Relaxed structures: R-3m CdCN2(01-12) on F-43m CdS(110)

4 cells of CdCN2(01-12) on 3 of CdS(110), with [2-1-10] along [1-1-2]; the film is strained by +1.6% and −3.7% in the plane and +2.6% along its normal. The learned potential PET-MAD placed the film on the substrate, for up to three pairs of terminations. DFT then relaxed up to 6 Å on each side of the interface, with the rest of the substrate held and the rest of the film rigid, and the same atoms of each slab alone.

The interface (28 C, 61 Cd, 56 N and 33 S atoms), relaxed in r2SCAN+rVV10:
178
Lattice="4.1451 5.862 0 -8.2902 5.862 0 0 0 56" pbc="T T F"
S -2.065 1.59 7.375
S -6.21 7.452 7.375
S -2.065 7.452 7.375
Cd 0.007 0.443 8.024
Cd -4.138 6.305 8.024
Cd 0.007 6.305 8.024
Cd -2.067 2.965 9.473
Cd 2.078 2.965 9.473
Cd -2.067 8.827 9.473
S -4.14 4.418 9.642
S 0.005 4.418 9.642
S -4.14 10.28 9.642
S -2.069 1.511 11.613
S -6.214 7.373 11.613
S -2.069 7.373 11.613
Cd 0.003 0.048 11.707
Cd -4.142 5.91 11.707
Cd 0.003 5.91 11.707
Cd -2.072 2.931 13.717
Cd 2.072 2.931 13.717
S -4.145 4.396 13.717
S 0 4.397 13.717
Cd -2.072 8.793 13.717
S -4.145 10.258 13.717
Cd 0 0 15.79
S -2.073 1.466 15.79
Cd -4.145 5.862 15.79
Cd 0 5.862 15.79
S -6.218 7.327 15.79
S -2.073 7.328 15.79
Cd -2.072 2.931 17.862
Cd 2.072 2.931 17.862
S -4.145 4.396 17.862
S 0 4.397 17.862
Cd -2.072 8.793 17.862
S -4.145 10.258 17.862
Cd 0 0 19.935
S -2.073 1.466 19.935
Cd -4.145 5.862 19.935
Cd 0 5.862 19.935
S -6.218 7.327 19.935
S -2.073 7.328 19.935
Cd -2.072 2.931 22.008
Cd 2.072 2.931 22.008
S -4.145 4.396 22.008
S 0 4.397 22.008
Cd -2.072 8.793 22.008
S -4.145 10.258 22.008
Cd -8.273 5.873 24.042
Cd -0.026 5.916 24.025
S 2.072 7.323 24.05
Cd -4.144 5.848 24.097
S -6.203 7.34 24.089
S -2.094 7.365 24.116
S -0.048 4.333 25.994
Cd -2.203 2.99 26.09
Cd 2.111 3.043 26.09
S -4.032 10.229 26.12
S -4.223 4.508 26.263
Cd -1.975 8.674 26.316
Cd 0.006 0.485 27.599
Cd 0.129 5.772 28.007
S -2.136 1.53 28.091
Cd -4.375 6.114 28.262
S -1.982 7.166 28.336
S -6.342 7.697 28.317
N -5.313 4.895 30.11
N 0.675 4.919 30.14
C -6.249 5.443 30.723
Cd -1.268 8.409 30.734
Cd 0.924 2.601 30.775
C -0.183 5.454 30.852
N -3.473 7.719 30.95
N -1.186 1.94 30.954
Cd 2.868 5.585 30.99
C -2.203 2.57 31.147
Cd -3.283 5.471 31.148
C -4.381 8.483 31.158
N -7.176 5.975 31.315
N -3.249 3.191 31.376
N -5.324 9.254 31.407
N -1.048 6.023 31.505
N 0.619 2.781 33.245
N -1.499 8.654 33.189
N 2.663 5.733 33.311
N -3.563 5.657 33.399
Cd -7.557 6.353 33.729
Cd -3.458 3.373 33.793
C -0.296 3.385 33.795
Cd -1.351 6.347 33.801
C 1.756 6.356 33.846
Cd -5.517 9.303 33.796
C -2.387 9.28 33.756
C -4.47 6.329 33.874
N -1.217 4 34.333
N -5.377 7.001 34.349
N -3.283 9.915 34.317
N 0.836 6.975 34.372
N 0.358 0.783 36.082
N -3.787 3.714 36.082
N 2.431 3.714 36.082
N -1.714 6.645 36.082
C -0.559 1.348 36.662
C -4.705 4.279 36.662
Cd -1.593 4.273 36.662
C 1.513 4.279 36.662
Cd -5.738 7.204 36.662
C -2.632 7.21 36.662
Cd 0.48 7.204 36.662
Cd -3.666 10.135 36.662
N -1.477 1.918 37.24
N -5.622 4.849 37.24
N 0.596 4.849 37.24
N -3.549 7.78 37.24
N -1.82 4.521 38.977
N -5.965 7.452 38.977
N 0.253 7.452 38.977
N -3.892 10.383 38.977
Cd -1.699 2.149 39.556
C 1.407 2.156 39.557
Cd -5.844 5.08 39.556
C -2.738 5.087 39.557
Cd 0.374 5.08 39.556
C 3.48 5.087 39.557
Cd -3.771 8.011 39.556
C -0.665 8.018 39.557
N 0.49 2.726 40.135
N -3.655 5.657 40.135
N 2.563 5.657 40.135
N -1.583 8.588 40.135
N -1.926 2.398 41.871
N -6.071 5.329 41.871
N 0.147 5.329 41.871
N -3.998 8.26 41.871
C -2.843 2.963 42.451
Cd 0.268 2.957 42.451
C -6.989 5.894 42.451
Cd -3.877 5.888 42.451
C -0.771 5.894 42.451
Cd 2.341 5.888 42.451
C -4.916 8.825 42.451
Cd -1.805 8.819 42.451
N 0.384 0.603 43.03
N -3.761 3.534 43.03
N 2.457 3.534 43.03
N -1.688 6.465 43.03
N -0.084 3.184 44.763
N -4.229 6.115 44.763
N 1.989 6.115 44.763
N -2.156 9.046 44.763
Cd 0.035 0.895 45.345
Cd -4.111 3.826 45.345
C -0.997 3.822 45.274
Cd 2.107 3.826 45.345
C -5.142 6.753 45.274
Cd -2.038 6.757 45.345
C 1.076 6.753 45.274
C -3.069 9.684 45.274
N -1.905 4.458 45.79
N -6.05 7.389 45.79
N 0.168 7.389 45.79
N -3.977 10.32 45.79
N -0.209 1.066 47.746
N -4.354 3.997 47.746
N 1.864 3.997 47.746
N -2.281 6.928 47.746
Cd -2.12 4.609 48.105
Cd -6.265 7.54 48.105
Cd -0.047 7.54 48.105
Cd -4.192 10.471 48.105
C -1.155 1.731 48.192
C -5.301 4.662 48.192
C 0.917 4.662 48.192
C -3.228 7.593 48.192
N -2.084 2.385 48.625
N -6.229 5.316 48.625
N -0.012 5.316 48.625
N -4.157 8.247 48.625

The strained slab of R-3m CdCN2(01-12) alone (28 C, 28 Cd and 56 N atoms), relaxed in r2SCAN+rVV10:
112
Lattice="4.1451 5.862 0 -8.2902 5.862 0 0 0 32" pbc="T T F"
N -1.285 1.899 6.905
N -5.429 4.83 6.904
N 0.788 4.829 6.904
N -3.356 7.761 6.904
C -2.206 2.55 7.364
Cd 0.828 2.602 7.443
C -6.351 5.481 7.364
Cd -3.316 5.534 7.443
C -0.133 5.48 7.364
Cd 2.901 5.533 7.443
C -4.278 8.412 7.364
Cd -1.244 8.465 7.443
N -3.147 3.215 7.827
N -7.292 6.144 7.827
N -1.074 6.145 7.827
N -5.219 9.075 7.827
N 0.597 2.765 9.742
N -3.547 5.696 9.742
N 2.67 5.696 9.742
N -1.475 8.627 9.742
Cd -3.411 3.398 10.214
Cd -7.556 6.328 10.214
Cd -1.338 6.329 10.214
Cd -5.483 9.259 10.214
C -0.306 3.402 10.272
C -4.451 6.333 10.272
C 1.767 6.333 10.272
C -2.378 9.264 10.272
N -1.213 4.041 10.794
N -5.358 6.971 10.795
N 0.86 6.972 10.795
N -3.286 9.902 10.795
N 0.381 0.766 12.526
N -3.764 3.697 12.526
N 2.454 3.697 12.526
N -1.691 6.628 12.526
C -0.536 1.332 13.106
C -4.682 4.263 13.106
Cd -1.57 4.256 13.106
C 1.536 4.263 13.106
Cd -5.715 7.187 13.106
C -2.609 7.194 13.106
Cd 0.502 7.187 13.106
Cd -3.643 10.118 13.106
N -1.454 1.902 13.684
N -5.599 4.833 13.684
N 0.619 4.833 13.684
N -3.526 7.764 13.684
N -1.797 4.505 15.421
N -5.942 7.436 15.421
N 0.276 7.436 15.421
N -3.869 10.367 15.421
Cd -1.676 2.133 16.001
C 1.43 2.139 16.001
Cd -5.821 5.064 16.001
C -2.715 5.07 16.001
Cd 0.397 5.064 16.001
C 3.503 5.07 16.001
Cd -3.748 7.995 16.001
C -0.642 8.001 16.001
N 0.513 2.709 16.579
N -3.632 5.641 16.579
N 2.586 5.641 16.579
N -1.56 8.572 16.579
N -1.903 2.381 18.316
N -6.048 5.312 18.316
N 0.17 5.312 18.316
N -3.975 8.243 18.316
C -2.821 2.947 18.896
Cd 0.291 2.94 18.895
C -6.966 5.878 18.896
Cd -3.854 5.871 18.895
C -0.748 5.878 18.896
Cd 2.363 5.871 18.895
C -4.893 8.809 18.896
Cd -1.782 8.802 18.895
N 0.407 0.586 19.474
N -3.738 3.517 19.474
N 2.48 3.517 19.474
N -1.665 6.448 19.474
N -0.061 3.167 21.207
N -4.206 6.098 21.207
N 2.012 6.098 21.207
N -2.133 9.029 21.207
C -0.974 3.805 21.718
C -5.119 6.736 21.718
C 1.099 6.736 21.718
C -3.046 9.667 21.718
Cd 0.057 0.879 21.789
Cd -4.088 3.81 21.789
Cd 2.13 3.81 21.789
Cd -2.015 6.741 21.789
N -1.882 4.442 22.234
N -6.027 7.373 22.234
N 0.191 7.373 22.234
N -3.955 10.304 22.234
N -0.186 1.05 24.19
N -4.331 3.981 24.19
N 1.887 3.981 24.19
N -2.258 6.912 24.19
Cd -2.097 4.592 24.549
Cd -6.242 7.523 24.549
Cd -0.024 7.523 24.549
Cd -4.169 10.454 24.549
C -1.133 1.715 24.636
C -5.278 4.646 24.636
C 0.94 4.646 24.636
C -3.205 7.577 24.636
N -2.061 2.369 25.069
N -6.207 5.3 25.069
N 0.011 5.3 25.069
N -4.134 8.231 25.069
